Relaxed structures: R-3m Ba3P2O8(0001) on P63/mmc WS2(0001)

1 cell of Ba3P2O8(0001) on 3 of WS2(0001), with [11-20] along [1-100]; the film is strained by −1.6% and −1.6% in the plane and +1.4% along its normal. The learned potential PET-MAD placed the film on the substrate, for up to three pairs of terminations. DFT then relaxed up to 6 Å on each side of the interface, with the rest of the substrate held and the rest of the film rigid, and the same atoms of each slab alone.

The interface (9 Ba, 24 O, 6 P, 24 S and 12 W atoms), relaxed in r2SCAN+rVV10:
75
Lattice="0 5.4861 0 -4.7511 -2.7431 0 0 0 57.6" pbc="T T F"
S -4.75 0.913 6.893
S -1.582 0.913 6.893
S -3.166 3.656 6.893
W -3.168 1.827 8.454
W -0.001 1.827 8.454
W -1.584 4.57 8.454
S -3.167 -1.829 10.017
S -1.584 0.914 10.017
S 0 3.657 10.017
S -1.584 -0.914 13.069
S -3.167 1.829 13.069
S 0 1.829 13.069
W -3.167 -1.829 14.631
W -1.584 0.914 14.631
W 0 3.657 14.631
S -1.584 -0.914 16.193
S -3.167 1.829 16.193
S 0 1.829 16.193
S -3.167 -1.829 19.279
S -1.584 0.914 19.279
S 0 3.657 19.279
W -1.584 -0.914 20.841
W -3.167 1.829 20.841
W 0 1.829 20.841
S -3.167 -1.829 22.403
S -1.584 0.914 22.403
S 0 3.657 22.403
S -3.17 1.826 25.48
S -0.001 1.826 25.48
S -1.586 4.568 25.48
W -1.585 0.912 27.041
W -3.169 3.655 27.044
W -0.002 3.654 27.044
S -4.749 -0.915 28.607
S -3.173 1.828 28.607
S -1.585 4.564 28.607
Ba -1.587 0.9 31.599
O -4.019 -0.346 31.999
O -4.043 2.158 32
O -1.449 3.629 31.998
P -0.003 3.642 32.543
Ba -3.17 3.642 34.085
O -0.004 3.642 34.085
O -1.587 0.898 34.155
P -1.587 0.898 35.695
O -2.314 -0.359 36.221
O -0.134 0.898 36.221
O -2.313 2.157 36.221
Ba -0.003 3.642 36.768
Ba -3.171 3.64 38.523
O -0.872 -0.363 39.072
O -3.034 0.91 39.072
O -0.851 2.146 39.072
P -1.586 0.897 39.611
O -1.585 0.896 41.145
O -3.168 3.642 41.211
Ba -0.002 3.642 41.178
P -3.169 3.641 42.744
O -3.884 -0.585 43.283
O -3.904 2.393 43.283
O -1.72 3.628 43.283
Ba -1.587 0.899 43.834
Ba -0.004 3.64 45.588
O -4.618 -1.833 46.137
O -2.435 -0.597 46.138
O -2.455 2.38 46.137
P -3.169 3.64 46.67
O -3.169 3.638 48.209
O -0.007 3.635 48.242
Ba -1.585 0.901 48.264
P -0.004 3.639 49.784
O -3.309 0.894 50.325
O -0.728 2.393 50.335
O -0.72 4.893 50.328
Ba -3.171 3.641 50.783

The strained slab of R-3m Ba3P2O8(0001) alone (9 Ba, 24 O and 6 P atoms), relaxed in r2SCAN+rVV10:
39
Lattice="0 5.4861 0 -4.7511 -2.7431 0 0 0 33.6" pbc="T T F"
Ba -1.587 0.899 7.207
O -4.032 -0.352 7.63
O -4.033 2.15 7.631
O -1.448 3.641 7.634
P -0.003 3.641 8.177
Ba -3.173 3.642 9.711
O -0.001 3.64 9.719
O -1.585 0.898 9.77
P -1.587 0.898 11.311
O -2.314 -0.358 11.839
O -0.135 0.898 11.84
O -2.312 2.156 11.838
Ba -0.004 3.642 12.386
Ba -3.171 3.64 14.141
O -0.872 -0.363 14.69
O -3.035 0.91 14.69
O -0.852 2.146 14.69
P -1.586 0.897 15.229
O -1.586 0.897 16.763
O -3.168 3.642 16.829
Ba -0.002 3.642 16.796
P -3.169 3.642 18.362
O -3.885 -0.585 18.901
O -3.904 2.393 18.901
O -1.721 3.628 18.901
Ba -1.587 0.899 19.452
Ba -0.004 3.64 21.206
O -4.619 -1.833 21.755
O -2.436 -0.597 21.756
O -2.456 2.38 21.755
P -3.17 3.64 22.288
O -3.169 3.638 23.827
Ba -1.585 0.901 23.882
O -0.007 3.636 23.86
P -0.004 3.64 25.402
O -3.31 0.894 25.943
O -0.721 4.893 25.946
O -0.728 2.393 25.953
Ba -3.172 3.642 26.401
